Relaxed surfaces of LaOAgSe (P4/nmm)

Miller indices refer to the conventional cell with roughly a = 4.1 Å, c = 9.4 Å. A slab's termination, or an adsorbate's site, needn't be the most stable one. Unless it was free, the lattice is the bulk crystal's, which may come from another functional.

A (102) slab (8 Ag, 8 La, 8 O and 8 Se atoms), relaxed in r2SCAN:
32
Lattice="4.1286 0 0 0 12.5285 0 0 0 26.5076" pbc="T T F"
Se 3.096 0.067 8.05
O 3.096 9.099 7.958
Ag 3.096 2.789 8.254
La 1.032 10.016 8.649
La 3.096 6.903 8.741
Se 1.032 4.369 8.85
Ag 1.032 1.235 9.308
O 1.032 7.795 9.452
Ag 3.096 0.069 10.83
O 3.096 6.449 11.015
Se 3.096 9.902 11.287
La 3.096 4.149 11.666
La 1.032 7.335 11.848
Se 1.032 1.558 12.079
O 1.032 5.049 12.494
Ag 1.032 11.353 12.471
O 3.096 3.681 14.013
Ag 3.096 9.907 14.036
Se 3.096 7.173 14.428
La 3.096 1.395 14.659
La 1.032 4.582 14.842
Se 1.032 11.357 15.22
O 1.032 2.281 15.492
Ag 1.032 8.661 15.677
O 3.096 0.935 17.055
Ag 3.096 7.495 17.2
Se 3.096 4.362 17.657
La 1.032 1.827 17.767
La 3.096 11.244 17.859
Ag 1.032 5.942 18.254
Se 1.032 8.663 18.458
O 1.032 12.16 18.549

A (001) slab (8 Ag, 8 La, 8 O and 8 Se atoms), relaxed in r2SCAN with the first 16 atoms held:
32
Lattice="5.8387 0 0 0 5.8387 0 0 0 34.4848" pbc="T T F"
Se 1.46 0 13.542
Se 4.379 2.919 13.542
Ag 0 1.46 15.392
Ag 2.919 1.46 15.392
Ag 0 4.379 15.392
Ag 2.919 4.379 15.392
Se 4.379 0 17.242
Se 1.46 2.919 17.242
La 1.46 0 18.896
La 4.379 2.919 18.896
O 0 1.46 20.103
O 2.919 1.46 20.103
O 0 4.379 20.103
O 2.919 4.379 20.103
La 4.379 0 21.311
La 1.46 2.919 21.311
Se 4.381 5.837 8.056
La 1.459 0 9.507
La 4.38 2.92 9.507
O 0.045 1.505 10.695
O 2.873 1.506 10.694
O 0.047 4.332 10.694
O 2.874 4.333 10.695
La 4.378 0 11.793
La 1.459 2.919 11.987
Se 1.463 0.001 22.932
Se 4.377 2.918 22.931
Ag 3.207 3.811 25.048
Ag 2.28 1.175 25.068
Ag 5.485 2.108 25.104
Ag 0.576 4.738 25.087
Se 1.448 2.949 26.802

A (103) slab (10 Ag, 10 La, 10 O and 10 Se atoms), relaxed in r2SCAN:
40
Lattice="4.1286 0 0 0 15.5625 0 0 0 26.8886" pbc="T T F"
Se 1.032 9.991 7.939
O 3.096 14.667 7.91
Ag 1.032 7.553 8.289
La 3.096 12.353 8.299
Se 3.096 2.481 8.64
La 1.032 15.425 8.747
O 1.032 13.128 9.179
Ag 3.096 5.058 9.281
Ag 1.032 3.319 10.14
Se 1.032 6.318 10.466
O 3.096 11.538 10.493
La 3.096 9.187 10.617
La 1.032 12.243 11.437
Se 3.096 14.834 11.361
Ag 3.096 1.972 11.459
O 1.032 9.844 11.62
Ag 1.032 0.418 12.831
O 3.096 8.17 12.819
Se 1.032 3.176 12.94
La 3.096 5.799 13.1
La 1.032 8.897 13.788
Se 3.096 11.519 13.949
O 1.032 6.525 14.069
Ag 3.096 14.277 14.057
O 3.096 4.852 15.269
Ag 1.032 12.724 15.43
La 3.096 2.452 15.452
Se 1.032 15.424 15.527
La 1.032 5.509 16.272
O 1.032 3.158 16.396
Se 3.096 8.377 16.422
Ag 3.096 11.377 16.749
Ag 1.032 9.638 17.608
O 3.096 1.567 17.709
La 3.096 14.833 18.142
Se 1.032 12.215 18.248
La 1.032 2.343 18.59
Ag 3.096 7.142 18.6
Se 3.096 4.705 18.95
O 1.032 0.028 18.979

A (101) slab (6 Ag, 6 La, 6 O and 6 Se atoms), relaxed in r2SCAN:
24
Lattice="4.1286 0 0 0 10.2872 0 0 0 26.0634" pbc="T T F"
La 3.096 6.207 8.058
O 1.032 7.142 8.32
Ag 3.096 2.235 8.724
Se 1.032 3.884 8.814
Se 3.096 9.948 9.399
O 3.096 6.561 10.241
Ag 1.032 1.16 10.286
La 1.032 7.735 10.655
La 3.096 4.596 11.646
Ag 3.096 0.495 12.078
O 1.032 5.729 12.081
Se 1.032 2.311 12.803
Se 3.096 8.322 13.261
O 3.096 4.904 13.983
Ag 1.032 10.138 13.985
La 1.032 6.037 14.417
La 3.096 2.898 15.408
O 1.032 4.071 15.822
Ag 3.096 9.473 15.777
Se 1.032 0.684 16.664
Se 3.096 6.749 17.249
Ag 1.032 8.398 17.339
O 3.096 3.491 17.744
La 1.032 4.426 18.005
